Relaxed structures: I41md TaP(001) on I-42d AgAlSe2(110)

8 cells of TaP(001) on 2 of AgAlSe2(110), with [100] along [1-11]; the film is strained by +3.8% and +0.6% in the plane and −1.6% along its normal. The learned potential PET-MAD placed the film on the substrate, for up to three pairs of terminations. DFT then relaxed up to 6 Å on each side of the interface, with the rest of the substrate held and the rest of the film rigid, and the same atoms of each slab alone.

The interface (18 Ag, 18 Al, 40 P, 36 Se and 40 Ta atoms), relaxed in r2SCAN+rVV10:
152
Lattice="6.8866 0 0 -3.401 13.3466 0 0 0 44.8" pbc="T T F"
Se 0.319 2.667 6.647
Se -1.382 9.34 6.647
Se 2.602 5.794 7.319
Se 0.901 12.468 7.319
Ag 6.604 0.434 7.757
Al 2.09 3.531 7.796
Ag 4.903 7.108 7.757
Al 0.389 10.205 7.796
Ag -0.524 3.204 9.058
Ag -2.224 9.877 9.058
Se 3.681 2.456 9.184
Se 1.981 9.13 9.184
Al 3.422 0.069 9.304
Al 1.721 6.742 9.304
Se -0.511 5.883 9.529
Se -2.211 12.556 9.529
Se 2.892 5.981 11.274
Se 1.191 12.655 11.274
Ag 2.584 3.347 11.432
Al 5.172 6.665 11.434
Ag 0.884 10.02 11.432
Al 3.472 13.338 11.434
Se 0.114 2.384 11.548
Se -1.586 9.058 11.548
Se -0.722 5.718 13.382
Se -2.422 12.391 13.382
Ag 3.443 0 13.536
Al -0.85 3.337 13.536
Ag 1.743 6.673 13.536
Al -2.551 10.01 13.536
Se 3.761 2.624 13.69
Se 2.06 9.297 13.69
Se 0.318 2.624 15.495
Se -1.383 9.297 15.495
Ag 0 0 15.649
Al 2.593 3.337 15.649
Ag -1.7 6.673 15.649
Al 0.893 10.01 15.649
Se 2.722 5.718 15.803
Se 1.021 12.391 15.803
Se 3.572 2.381 17.608
Se 1.871 9.054 17.608
Al 3.443 0 17.762
Ag -0.85 3.337 17.762
Al 1.743 6.673 17.762
Ag -2.551 10.01 17.762
Se -0.533 5.961 17.916
Se -2.233 12.634 17.916
Ag 0.388 10.053 19.489
Se 1.165 12.592 19.691
Al 6.821 0.005 19.807
Ag 2.629 3.426 19.828
Se 2.829 6.016 19.829
Al 5.14 6.582 19.899
Se 0.209 2.346 20.021
Se -1.879 8.97 20.154
Se -0.368 5.613 21.62
Se -2.51 12.309 21.689
Ag 3.311 0.051 21.856
Se 1.451 9.38 21.903
Al 3.732 10.012 21.896
Al -0.768 3.305 21.972
Se 3.85 2.655 22.055
Ag 1.999 6.851 22.601
Se 0.634 2.867 24.074
Se 3.972 6.112 24.136
Al 0.32 9.29 24.063
Se -2.187 9.672 24.081
Ag 3.564 12.996 24.062
Ag -0.284 6.554 24.18
Se 0.887 12.712 24.205
Al 3.069 2.802 24.349
Ta 4.349 7.813 26.07
Ta 0.856 1.16 26.22
Ta 4.269 1.16 26.204
Ta 0.864 4.532 26.189
Ta 4.253 4.488 26.194
Ta 0.899 11.141 26.239
Ta -2.532 11.259 26.201
Ta 0.892 7.899 26.314
P 6.009 2.843 27.022
P -0.857 6.17 27.044
P 2.679 9.524 27.024
P 2.554 2.851 27.059
P 2.603 6.19 27.056
P -0.849 9.523 27.064
P -0.825 12.851 27.076
P 2.626 12.85 27.074
Ta -0.859 4.516 28.947
Ta 2.571 1.179 28.965
Ta 6.016 1.18 28.962
Ta 2.576 4.515 28.957
Ta -0.853 7.841 28.952
Ta 2.614 7.854 28.956
Ta -0.84 11.184 28.966
Ta 2.618 11.181 28.96
P 0.852 2.846 29.875
P 4.299 2.849 29.868
P 0.869 6.188 29.875
P 4.311 6.174 29.874
P 0.883 9.515 29.869
P 4.329 9.513 29.877
P -2.553 12.857 29.88
P 0.891 12.853 29.879
Ta 2.58 2.844 31.742
Ta 6.023 2.844 31.742
Ta -0.853 6.181 31.742
Ta 2.59 6.181 31.742
Ta -0.842 9.517 31.742
Ta 2.601 9.517 31.742
Ta -0.832 12.854 31.742
Ta 2.611 12.854 31.742
P 0.854 1.176 32.659
P 4.297 1.176 32.659
P 0.865 4.512 32.659
P 4.308 4.512 32.659
P 0.875 7.849 32.659
P 4.318 7.849 32.659
P -2.557 11.186 32.659
P 0.886 11.186 32.659
Ta 0.866 2.842 34.533
Ta 4.31 2.842 34.533
Ta 0.877 6.179 34.533
Ta 4.32 6.179 34.533
Ta 0.887 9.516 34.533
Ta 4.331 9.516 34.533
Ta -2.545 12.852 34.533
Ta 0.898 12.852 34.533
P 2.582 1.174 35.456
P 6.025 1.174 35.456
P -0.851 4.511 35.456
P 2.593 4.511 35.456
P -0.84 7.847 35.456
P 2.603 7.847 35.456
P -0.829 11.184 35.456
P 2.614 11.184 35.456
Ta 0.864 1.167 37.38
Ta 4.307 1.167 37.38
Ta 0.874 4.503 37.38
Ta 4.317 4.503 37.38
Ta 0.885 7.84 37.38
Ta 4.328 7.84 37.38
Ta -2.548 11.177 37.38
Ta 0.895 11.177 37.38
P 2.588 2.836 38.253
P 6.031 2.836 38.253
P -0.845 6.172 38.253
P 2.598 6.172 38.253
P -0.834 9.509 38.253
P 2.609 9.509 38.253
P -0.824 12.846 38.253
P 2.619 12.846 38.253

The strained slab of I41md TaP(001) alone (40 P and 40 Ta atoms), relaxed in r2SCAN+rVV10:
80
Lattice="6.8866 0 0 -3.401 13.3466 0 0 0 25.6" pbc="T T F"
Ta 0.853 1.155 6.745
Ta 4.294 1.155 6.746
Ta 0.863 4.494 6.746
Ta 4.305 4.494 6.747
Ta 0.873 7.833 6.745
Ta 4.316 7.834 6.746
Ta -2.559 11.168 6.745
Ta 0.883 11.169 6.744
P 2.578 2.825 7.466
P 6.022 2.825 7.464
P -0.855 6.163 7.464
P 2.588 6.164 7.465
P -0.844 9.501 7.469
P 2.599 9.501 7.468
P -0.833 12.835 7.471
P 2.61 12.835 7.468
Ta 2.572 1.158 9.4
Ta 6.016 1.158 9.398
Ta -0.86 4.494 9.397
Ta 2.583 4.495 9.398
Ta -0.85 7.831 9.398
Ta 2.594 7.832 9.398
Ta -0.839 11.168 9.4
Ta 2.604 11.168 9.4
P 0.856 2.826 10.318
P 4.299 2.826 10.318
P 0.867 6.163 10.317
P 4.31 6.163 10.317
P 0.877 9.499 10.318
P 4.32 9.499 10.318
P -2.556 12.836 10.319
P 0.888 12.836 10.319
Ta 2.577 2.826 12.185
Ta 6.021 2.826 12.185
Ta -0.855 6.162 12.185
Ta 2.588 6.162 12.185
Ta -0.845 9.499 12.185
Ta 2.599 9.499 12.185
Ta -0.834 12.836 12.185
Ta 2.609 12.836 12.185
P 0.852 1.157 13.102
P 4.295 1.157 13.102
P 0.862 4.494 13.102
P 4.306 4.494 13.102
P 0.873 7.831 13.102
P 4.316 7.831 13.102
P -2.56 11.167 13.102
P 0.883 11.167 13.102
Ta 0.864 2.824 14.976
Ta 4.307 2.824 14.976
Ta 0.875 6.161 14.976
Ta 4.318 6.161 14.976
Ta 0.885 9.497 14.976
Ta 4.329 9.497 14.976
Ta -2.547 12.834 14.976
Ta 0.896 12.834 14.976
P 2.58 1.156 15.899
P 6.023 1.156 15.899
P -0.853 4.492 15.899
P 2.591 4.492 15.899
P -0.842 7.829 15.899
P 2.601 7.829 15.899
P -0.832 11.166 15.899
P 2.612 11.166 15.899
Ta 0.862 1.148 17.823
Ta 4.305 1.148 17.823
Ta 0.872 4.485 17.823
Ta 4.315 4.485 17.823
Ta 0.883 7.822 17.823
Ta 4.326 7.822 17.823
Ta -2.55 11.158 17.823
Ta 0.893 11.158 17.823
P 2.586 2.818 18.696
P 6.029 2.818 18.696
P -0.847 6.154 18.696
P 2.596 6.154 18.696
P -0.837 9.491 18.696
P 2.607 9.491 18.696
P -0.826 12.828 18.696
P 2.617 12.828 18.696
